Relaxed structures from a DFT study of the asymmetric 52.2° grain boundary (3 -4 0)/(2 -11 10) (Σ75) in CsCl-type NiAl

They can include metastable forms and reference structures, such as a clean host or a free molecule. Learned potentials proposed many of the starting structures, and made any amorphous part.

A form of the boundary (167 Al and 167 Ni atoms), relaxed in r2SCAN:
334
Lattice="8.5913 0 -0.0067 -2.8638 14.3188 -0.0071 -2.6546 -0.7456 32.4484" pbc="T T T"
Ni 4.272 7.145 0.001
Ni -1.432 7.159 0
Ni 1.43 7.153 -0.004
Al -0.008 5.156 0.327
Al 2.873 5.155 0.321
Al 5.723 5.156 0.327
Ni 4.296 3.143 0.726
Ni 1.434 3.161 0.715
Ni 7.154 3.157 0.715
Al 0.002 1.155 0.941
Al 2.858 1.153 0.944
Al 5.734 1.154 0.941
Ni -1.428 13.439 1.052
Ni 1.433 13.441 1.055
Ni 4.299 13.435 1.055
Al 0.005 11.429 1.305
Al 2.858 11.429 1.303
Al 5.734 11.427 1.302
Ni -1.424 9.422 1.684
Ni 1.425 9.423 1.689
Ni 4.288 9.43 1.676
Al -0.004 7.431 2.005
Al 2.853 7.44 2.003
Al 5.722 7.435 2.012
Ni 1.44 5.436 2.286
Ni 4.289 5.441 2.307
Ni 7.139 5.431 2.32
Al 0.008 3.444 2.717
Al 2.864 3.441 2.733
Al 5.716 3.447 2.736
Ni 4.301 1.442 2.966
Ni 1.426 1.454 3.01
Ni 7.177 1.454 2.992
Al -2.851 13.731 3.066
Al -0.003 13.736 3.076
Al 2.884 13.739 3.068
Ni -1.416 11.7 3.273
Ni 1.436 11.717 3.283
Ni 4.296 11.711 3.258
Al 0 9.708 3.693
Al 2.859 9.722 3.688
Al 5.718 9.71 3.657
Ni -1.429 7.73 4.02
Ni 1.419 7.72 4.039
Ni 4.255 7.733 4.02
Al -0.004 5.713 4.268
Al 2.862 5.711 4.292
Al 5.679 5.705 4.331
Ni 1.439 3.708 4.815
Ni 7.194 3.736 4.776
Ni 4.231 3.727 4.865
Al 2.854 1.733 5.012
Al 5.751 1.768 4.99
Ni 1.465 14.052 5.024
Al 0.019 1.738 5.051
Ni -1.445 14.014 5.081
Ni 4.343 14.027 5.063
Al 2.883 12.002 5.245
Al 5.739 11.982 5.223
Al 0.045 11.988 5.253
Ni -1.477 9.959 5.676
Ni 1.427 10.011 5.726
Ni 4.336 10.009 5.715
Al 5.651 7.999 5.972
Al 0.011 7.983 6.12
Al 2.821 8.046 6.056
Ni 1.437 5.944 6.16
Ni -1.442 6.012 6.168
Ni 4.173 5.984 6.345
Al 5.732 3.966 6.804
Al 0.008 4.132 6.897
Al 2.92 -0.106 6.988
Al 5.771 -0.008 6.991
Ni 4.311 1.92 7.025
Ni 7.231 2.062 7.085
Al 2.864 3.94 7.09
Ni -1.395 12.187 7.068
Ni 4.33 12.245 7.12
Al 0.021 -0.109 7.162
Ni 1.428 1.935 7.207
Ni 1.526 12.312 7.196
Al -0.081 10.227 7.66
Al 2.886 10.415 7.669
Ni -1.697 8.44 7.94
Al 5.805 6.316 8.08
Ni 4.207 8.306 8.087
Al 5.628 10.444 8.086
Al 2.462 6.412 8.185
Ni -0.112 6.559 8.166
Ni 1.489 8.626 8.216
Ni -1.431 4.038 8.917
Ni 4.325 -0.107 9.044
Al 0.001 12.301 9.031
Ni -2.497 12.686 9.133
Al 5.802 1.855 9.17
Al 3.775 13.224 9.163
Al 1.829 0.434 9.287
Ni -0.486 1.018 9.286
Ni 3.307 2.418 9.346
Al 0.917 3.033 9.422
Al 4.866 4.322 9.733
Ni 2.533 4.874 9.988
Al 0.18 5.482 10.125
Al -0.596 8.267 10.081
Ni -2.101 6.308 10.22
Al 4.084 6.916 10.192
Ni 1.675 7.406 10.288
Ni 5.56 8.895 10.258
Al 3.075 9.491 10.271
Ni 0.715 10.308 10.403
Al -1.751 10.95 10.639
Ni 4.408 11.559 10.793
Al 1.968 12.379 10.886
Ni 6.169 0.171 11.13
Ni -0.505 13.106 11.116
Al -2.889 13.746 11.162
Al 3.823 0.764 11.254
Ni 1.432 1.445 11.402
Al -0.923 2.088 11.414
Ni 5.308 2.702 11.567
Al 2.982 3.32 11.7
Ni 0.648 3.947 11.862
Al -1.766 4.63 11.856
Ni 4.475 5.305 11.981
Al 2.07 5.96 12.127
Ni -0.333 6.671 12.166
Al 5.882 7.358 12.251
Ni 3.488 7.987 12.278
Al 1.119 8.672 12.317
Ni -1.247 9.311 12.354
Al 4.941 9.963 12.509
Ni 2.563 10.654 12.522
Al 0.131 11.336 12.701
Ni -2.296 12.038 12.865
Al 3.875 12.724 12.93
Ni 1.464 13.422 13.056
Al 1.942 -0.223 13.233
Ni -0.459 0.427 13.305
Al 5.782 1.08 13.387
Ni 3.41 1.742 13.516
Al 1.031 2.378 13.653
Ni -1.321 3.055 13.672
Al 4.885 3.713 13.795
Ni 2.502 4.357 13.912
Al 0.11 5.051 13.988
Ni -2.272 5.711 14.048
Al 3.931 6.385 14.142
Ni 1.519 7.062 14.231
Al -0.848 7.737 14.306
Ni 5.345 8.396 14.397
Al 2.974 9.067 14.44
Ni 0.595 9.731 14.508
Al -1.792 10.385 14.619
Ni 4.415 11.066 14.701
Al 2.016 11.731 14.789
Ni -0.383 12.397 14.932
Al -2.784 13.087 15.062
Ni 3.408 13.747 15.163
Al 3.895 0.106 15.286
Ni 1.506 0.781 15.438
Al -0.886 1.441 15.519
Ni 5.324 2.108 15.616
Al 2.945 2.771 15.734
Ni 0.557 3.435 15.828
Al -1.819 4.095 15.882
Ni 4.385 4.766 15.965
Al 2.002 5.435 16.065
Ni -0.384 6.103 16.149
Al 5.819 6.776 16.216
Ni 3.432 7.449 16.297
Al 1.045 8.117 16.381
Ni -1.337 8.786 16.481
Al 4.867 9.457 16.564
Ni 2.491 10.117 16.618
Al 0.102 10.781 16.712
Ni -2.277 11.444 16.83
Al 3.933 12.11 16.927
Ni 1.541 12.771 17.007
Al -0.848 13.446 17.159
Ni -0.36 -0.195 17.283
Al 5.831 0.465 17.383
Ni 3.43 1.155 17.514
Al 1.031 1.821 17.657
Ni -1.367 2.486 17.745
Al 4.839 3.167 17.827
Ni 2.453 3.821 17.938
Al 0.074 4.485 18.006
Ni -2.297 5.156 18.049
Al 3.895 5.815 18.14
Ni 1.528 6.49 18.215
Al -0.884 7.167 18.304
Ni 5.319 7.841 18.398
Al 2.938 8.501 18.457
Ni 0.545 9.194 18.534
Al -1.837 9.839 18.651
Ni 4.368 10.497 18.774
Al 2.016 11.174 18.793
Ni -0.363 11.81 18.93
Al -2.734 12.472 19.058
Ni 3.506 13.125 19.141
Al 1.105 13.775 19.213
Ni 1.584 0.13 19.39
Al -0.827 0.828 19.516
Ni 5.343 1.514 19.581
Al 2.916 2.216 19.745
Ni 0.485 2.898 19.924
Al -1.894 3.588 19.937
Ni 4.295 4.241 20.092
Al 1.928 4.88 20.128
Ni -0.441 5.565 20.168
Al -2.834 6.194 20.195
Ni 3.381 6.881 20.28
Al 0.977 7.591 20.319
Ni -1.427 8.247 20.465
Al 4.813 8.922 20.59
Ni 2.399 9.605 20.584
Al 0.066 10.232 20.746
Ni -2.26 10.85 20.879
Al 3.971 11.464 21.032
Ni 1.615 12.107 21.044
Al -0.776 12.788 21.192
Al 5.937 -0.194 21.284
Ni 3.552 0.446 21.33
Ni -3.121 13.381 21.316
Al 1.079 1.173 21.56
Ni -1.361 1.993 21.652
Al 4.798 2.602 21.807
Ni 2.333 3.244 22.043
Al -0.027 4.061 22.174
Ni -2.513 4.657 22.188
Ni 1.373 6.146 22.158
Ni 5.148 7.244 22.225
Al -1.036 6.636 22.254
Al 2.867 8.07 22.321
Al 3.643 5.285 22.365
Ni 0.515 8.678 22.458
Al -1.819 9.23 22.713
Al 2.13 10.519 23.024
Ni -0.26 11.134 23.1
Ni 3.534 12.534 23.16
Al 1.219 13.118 23.159
Al -0.728 0.328 23.283
Ni 5.544 0.866 23.313
Al -2.755 11.697 23.276
Al 3.047 1.251 23.415
Ni -1.277 13.659 23.402
Ni 4.479 9.514 23.529
Ni 1.559 4.925 24.23
Ni 3.159 6.993 24.28
Al 0.586 7.14 24.26
Al -2.581 3.108 24.36
Ni -1.16 5.246 24.359
Al -2.757 7.236 24.366
Ni 4.744 5.112 24.506
Al 0.162 3.137 24.777
Al 3.129 3.325 24.786
Ni 1.522 1.239 25.25
Ni 1.62 11.617 25.239
Ni -1.282 1.307 25.326
Al 3.027 13.661 25.284
Ni 4.442 1.365 25.377
Al 0.183 9.612 25.356
Ni -4.184 11.49 25.361
Ni -1.264 11.632 25.42
Al 3.04 9.42 25.549
Al -2.724 13.56 25.455
Al 0.127 13.658 25.458
Al -2.684 9.586 25.642
Ni -1.125 7.568 26.1
Al 3.036 5.569 26.326
Ni 4.489 7.539 26.278
Ni 1.611 7.608 26.286
Al 0.227 5.506 26.39
Al -2.603 5.553 26.474
Ni -1.289 3.543 26.731
Ni 1.621 3.541 26.72
Ni 4.525 3.593 26.77
Al 0.165 1.55 27.201
Al 3.002 1.564 27.192
Al 5.9 1.57 27.216
Ni -1.296 -0.475 27.383
Ni 1.582 -0.5 27.422
Ni 4.492 -0.462 27.365
Al 0.194 11.818 27.434
Al 3.029 11.814 27.395
Al -2.703 11.784 27.456
Ni -1.184 9.825 27.581
Ni 1.609 9.844 27.631
Ni -4.147 9.816 27.67
Al -2.631 7.847 28.115
Al 0.186 7.841 28.154
Al 3.051 7.839 28.178
Ni -1.207 5.819 28.426
Ni 1.629 5.832 28.407
Ni 4.476 5.822 28.425
Al -2.67 3.842 28.789
Al 0.189 3.83 28.757
Al 3.048 3.844 28.753
Ni -1.248 1.841 29.187
Ni 1.611 1.835 29.163
Ni 4.464 1.852 29.173
Al 0.163 -0.187 29.378
Al 3.05 -0.184 29.37
Al 5.899 -0.179 29.38
Ni 1.622 12.098 29.436
Ni -4.129 12.098 29.453
Ni -1.254 12.11 29.48
Al -2.668 10.105 29.71
Al 0.183 10.111 29.713
Al 3.039 10.108 29.728
Ni -4.091 8.121 30.126
Ni -1.242 8.111 30.139
Ni 1.608 8.116 30.16
Al -2.675 6.117 30.433
Al 0.194 6.112 30.443
Al 3.051 6.121 30.441
Ni -1.241 4.122 30.77
Ni 1.623 4.129 30.757
Ni 4.472 4.129 30.762
Al -2.687 2.125 31.144
Al 0.189 2.123 31.143
Al 3.042 2.123 31.141
Ni -1.251 0.117 31.391
Ni 1.614 0.111 31.391
Ni 4.475 0.113 31.394
Al -2.686 12.398 31.505
Al 0.189 12.399 31.501
Al 3.045 12.397 31.505
Ni -4.107 10.395 31.731
Ni -1.249 10.409 31.72
Ni 1.614 10.391 31.731
Al -2.676 8.396 32.119
Al 0.175 8.397 32.125
Al 3.056 8.396 32.119

A form of the boundary (167 Al and 167 Ni atoms), relaxed in r2SCAN:
334
Lattice="8.5913 0 0.0008 -2.8638 14.3188 0.0024 -1.1026 1.9578 32.4915" pbc="T T T"
Ni -1.432 7.159 0
Ni 4.299 7.163 0.003
Al -0.004 5.165 0.376
Al 2.866 5.163 0.379
Al 5.723 5.162 0.379
Ni 1.427 3.166 0.733
Ni 4.296 3.16 0.744
Ni 7.157 3.166 0.752
Al -0.005 1.159 0.939
Al 2.861 1.161 0.93
Al 5.732 1.158 0.936
Ni 4.304 13.443 1.048
Ni 1.432 13.45 1.045
Ni -1.436 13.439 1.054
Al -0.004 11.42 1.271
Al 2.87 11.425 1.281
Al 5.734 11.421 1.285
Ni -1.428 9.409 1.639
Ni 1.428 9.43 1.638
Ni 4.3 9.426 1.627
Al 0.002 7.434 2.008
Al 2.858 7.438 2.005
Al 5.728 7.433 2.008
Ni 7.158 5.438 2.386
Ni 1.427 5.451 2.386
Ni 4.29 5.457 2.406
Al 2.852 3.461 2.748
Al 0.001 3.454 2.752
Al 5.725 3.455 2.756
Ni 1.434 1.446 2.941
Ni 4.3 1.439 2.949
Ni 7.148 1.439 2.974
Al 0.007 13.729 3.042
Al 2.871 13.719 3.045
Al 5.722 13.726 3.061
Ni 1.422 11.709 3.223
Ni -1.419 11.707 3.25
Ni 4.309 11.691 3.26
Al 2.848 9.708 3.638
Al 0.013 9.706 3.659
Al 5.741 9.707 3.652
Ni -1.431 7.706 4.016
Ni 1.43 7.713 4.035
Ni 4.291 7.744 3.996
Al -0.005 5.72 4.4
Al 2.873 5.716 4.414
Al 5.704 5.722 4.408
Ni 4.277 3.748 4.815
Ni 7.18 3.739 4.832
Ni 1.391 3.744 4.864
Al -0.02 1.735 4.967
Al 5.718 1.73 5.001
Al 2.873 1.765 4.962
Ni -1.399 14.049 4.993
Ni 1.446 14.008 5.01
Ni 4.266 14.01 5.044
Al 0.013 11.982 5.228
Al 2.843 11.958 5.194
Al 5.792 11.971 5.23
Ni 4.256 9.936 5.648
Ni -1.384 9.999 5.688
Ni 1.458 9.961 5.747
Al -0.011 8.023 6.026
Al 2.842 7.971 6.014
Al 5.742 7.977 6.001
Ni 1.434 5.998 6.372
Ni 7.137 5.993 6.376
Ni 4.297 5.98 6.533
Al 5.708 4.006 6.786
Al 2.816 4.005 6.886
Al -2.824 14.195 6.932
Ni 1.408 1.931 6.971
Ni 4.314 12.181 6.999
Al 0.017 14.324 6.953
Ni 7.122 1.899 7.092
Ni 4.301 2.061 7.051
Al -0.051 3.957 7.065
Ni 1.43 12.206 7.103
Al 2.831 14.182 7.075
Ni -1.311 12.292 7.221
Al 5.711 10.228 7.59
Al -0.014 10.373 7.786
Ni 4.285 8.284 7.869
Al 2.866 10.369 7.919
Ni -1.479 8.398 8.017
Ni 1.418 8.366 8.005
Al -0.016 6.466 8.235
Al 5.786 6.139 8.597
Al 2.956 6.476 8.596
Ni 4.165 4.159 8.959
Al 5.627 12.297 8.964
Ni 3.127 12.648 9.036
Ni -1.517 14.244 8.987
Al 2.769 1.939 9.087
Al 0.769 13.193 9.101
Ni 5.044 0.94 9.178
Ni 0.235 2.445 9.227
Al 4.537 14.744 9.165
Al 6.389 3.016 9.252
Al 1.629 4.434 9.625
Ni -0.782 4.885 9.754
Ni -1.87 10.246 9.984
Al 5.058 8.411 10.074
Ni 2.714 8.917 10.052
Ni 1.174 6.84 10.159
Ni -1.397 7.349 10.191
Al 0.267 9.14 10.179
Al 3.862 10.953 10.532
Ni 1.358 11.395 10.549
Al -1.049 12.42 10.781
Ni 5.036 13.151 11.002
Al 2.649 13.731 11.025
Ni 0.251 14.557 11.022
Al 0.764 0.831 11.137
Ni 6.93 1.487 11.231
Al 4.578 2.168 11.224
Ni 2.208 2.806 11.418
Al -0.156 3.387 11.534
Ni 6.042 4.096 11.497
Al 3.728 4.791 11.451
Al 2.842 7.321 11.934
Ni 1.37 5.289 11.978
Al -0.964 5.952 11.96
Ni 5.254 6.691 11.968
Al -1.869 8.679 12.172
Ni 0.457 7.903 12.281
Ni 4.293 9.276 12.264
Al 1.925 9.923 12.356
Ni -0.425 10.623 12.351
Al 5.735 11.317 12.509
Ni 3.295 12.013 12.696
Al 0.85 12.725 12.749
Ni -1.581 13.451 12.901
Al 4.613 14.148 13.068
Ni 2.204 14.823 13.094
Al 2.717 1.144 13.23
Ni 0.321 1.799 13.37
Al 6.533 2.489 13.41
Ni 4.184 3.172 13.42
Al 1.826 3.744 13.691
Ni -0.544 4.405 13.797
Al 5.667 5.095 13.777
Ni 3.322 5.744 13.806
Al 0.914 6.378 14.085
Ni -1.475 7.077 14.099
Al 4.734 7.726 14.126
Ni 2.347 8.365 14.209
Al -0.038 9.091 14.327
Ni 6.162 9.731 14.32
Al 3.778 10.38 14.45
Ni 1.401 11.103 14.533
Al -1.001 11.74 14.627
Ni 5.196 12.408 14.717
Al 2.773 13.131 14.838
Ni 0.385 13.777 14.982
Al -1.995 14.436 15.1
Ni 4.193 15.164 15.203
Al 4.666 1.511 15.287
Ni 2.287 2.127 15.467
Al -0.087 2.808 15.577
Ni 6.129 3.516 15.622
Al 3.736 4.147 15.711
Ni 1.345 4.787 15.913
Al -1.036 5.495 15.963
Ni 5.167 6.133 15.982
Al 2.793 6.79 16.084
Ni 0.417 7.497 16.197
Al -1.982 8.141 16.246
Ni 4.211 8.785 16.295
Al 1.835 9.492 16.407
Ni -0.539 10.15 16.509
Al 5.664 10.788 16.528
Ni 3.283 11.495 16.579
Al 0.892 12.135 16.78
Ni -1.501 12.767 16.869
Al 4.715 13.475 16.914
Ni 2.341 14.156 17.025
Al -0.038 14.772 17.204
Ni 0.435 1.119 17.288
Al 6.623 1.847 17.391
Ni 4.243 2.505 17.509
Al 1.855 3.152 17.653
Ni -0.568 3.875 17.774
Al 5.629 4.543 17.864
Ni 3.227 5.18 17.958
Al 0.85 5.902 18.041
Ni -1.534 6.552 18.171
Al 4.666 7.191 18.164
Ni 2.281 7.918 18.283
Al -0.106 8.557 18.366
Ni 6.103 9.206 18.392
Al 3.714 9.905 18.406
Ni 1.306 10.539 18.685
Al -1.039 11.187 18.715
Ni 5.172 11.878 18.694
Al 2.802 12.539 18.8
Ni 0.444 13.11 19.071
Al -1.905 13.793 19.081
Ni 4.307 14.484 19.122
Al 1.911 15.139 19.261
Ni 2.424 1.459 19.397
Al 0.015 2.135 19.423
Ni 6.209 2.832 19.59
Al 3.778 3.558 19.743
Ni 1.333 4.269 19.795
Al -1.107 4.966 19.982
Ni 5.053 5.66 20.14
Al 2.703 6.36 20.135
Ni 0.335 7.006 20.228
Ni 4.171 8.38 20.211
Al 6.497 7.604 20.319
Ni -0.626 9.592 20.523
Al 5.592 10.331 20.531
Ni 3.258 10.993 20.513
Al 1.786 8.961 20.558
Al 0.9 11.491 21.04
Ni -1.414 12.187 20.994
Al 4.784 12.896 20.958
Ni 2.42 13.477 21.074
Al 0.05 14.115 21.267
Ni -2.302 14.795 21.26
Al 3.864 15.452 21.354
Ni 4.377 1.725 21.469
Al 1.979 2.551 21.466
Ni -0.408 3.132 21.49
Al 5.677 3.863 21.71
Ni 3.27 4.888 21.942
Al 0.766 5.33 21.959
Al 4.361 7.143 22.312
Ni 6.025 8.934 22.301
Ni 3.454 9.443 22.332
Ni 1.915 7.366 22.439
Al -0.43 7.872 22.417
Ni 6.498 6.037 22.507
Ni 5.41 11.398 22.738
Al 2.999 11.849 22.866
Al -1.761 13.267 23.239
Al 0.091 1.539 23.327
Ni 4.393 13.838 23.264
Ni -0.416 15.343 23.313
Al 3.859 3.09 23.39
Al 1.859 14.344 23.404
Ni 6.145 2.039 23.505
Ni 1.501 3.634 23.456
Al -0.999 3.985 23.527
Ni 0.463 12.124 23.532
Al 1.672 9.807 23.895
Al -1.158 10.144 23.894
Al 4.644 9.817 24.256
Ni 3.21 7.916 24.486
Ni 6.107 7.885 24.474
Al 1.762 5.914 24.573
Ni 0.343 7.999 24.623
Al 4.642 5.909 24.705
Al -1.083 6.055 24.901
Ni 5.939 3.99 25.271
Al 1.797 2.101 25.416
Ni 3.198 4.077 25.389
Al 4.679 12.326 25.426
Ni 0.327 14.221 25.44
Ni -2.494 14.384 25.399
Al 4.611 1.959 25.538
Ni 0.314 4.102 25.492
Ni 3.22 14.352 25.52
Al 7.452 2.088 25.559
Al 1.812 12.278 25.605
Al -1.08 12.277 25.705
Ni 0.331 10.302 25.958
Ni -2.509 10.29 26.115
Ni 3.194 10.285 26.119
Al -1.114 8.305 26.49
Al 1.786 8.312 26.477
Al 4.639 8.26 26.465
Ni 3.17 6.322 26.744
Ni 0.372 6.347 26.843
Ni 6.012 6.283 26.803
Al -1.164 4.311 27.261
Al 1.785 4.325 27.298
Al 4.615 4.301 27.263
Ni 0.362 2.273 27.447
Ni 6.027 2.233 27.498
Ni 3.182 2.275 27.481
Al 1.755 14.517 27.529
Al 4.648 14.547 27.525
Al -1.09 14.552 27.49
Ni 3.237 12.539 27.627
Ni -2.552 12.544 27.659
Ni 0.351 12.535 27.677
Al -1.076 10.561 28.083
Al 1.755 10.567 28.077
Al 4.633 10.563 28.092
Ni 0.337 8.539 28.496
Ni 3.198 8.57 28.457
Ni 6.059 8.577 28.475
Al -1.113 6.576 28.839
Al 4.615 6.577 28.833
Al 1.78 6.575 28.853
Ni 0.319 4.592 29.231
Ni 6.047 4.575 29.241
Ni 3.206 4.574 29.268
Al -1.094 2.557 29.431
Al 1.757 2.563 29.447
Al 4.621 2.553 29.45
Ni -2.52 14.843 29.517
Ni 0.328 14.844 29.543
Ni 3.194 14.837 29.55
Al -1.097 12.827 29.735
Al 1.776 12.822 29.743
Al 4.627 12.829 29.739
Ni -2.53 10.844 30.105
Ni 0.338 10.826 30.086
Ni 3.201 10.832 30.105
Al 1.77 8.845 30.486
Al 4.626 8.848 30.483
Al -1.1 8.85 30.483
Ni 0.328 6.856 30.864
Ni 3.2 6.853 30.854
Ni 6.056 6.873 30.852
Al -1.106 4.862 31.207
Al 1.758 4.858 31.21
Al 4.632 4.863 31.22
Ni 0.324 2.84 31.443
Ni 3.196 2.833 31.446
Ni 6.064 2.844 31.437
Al -1.104 15.125 31.556
Al 1.767 15.122 31.561
Al 4.633 15.124 31.553
Ni -2.529 13.116 31.74
Ni 0.332 13.122 31.748
Ni 3.201 13.116 31.758
Al -1.095 11.12 32.112
Al 1.762 11.12 32.112
Al 4.632 11.118 32.115
Ni 0.329 9.12 32.488
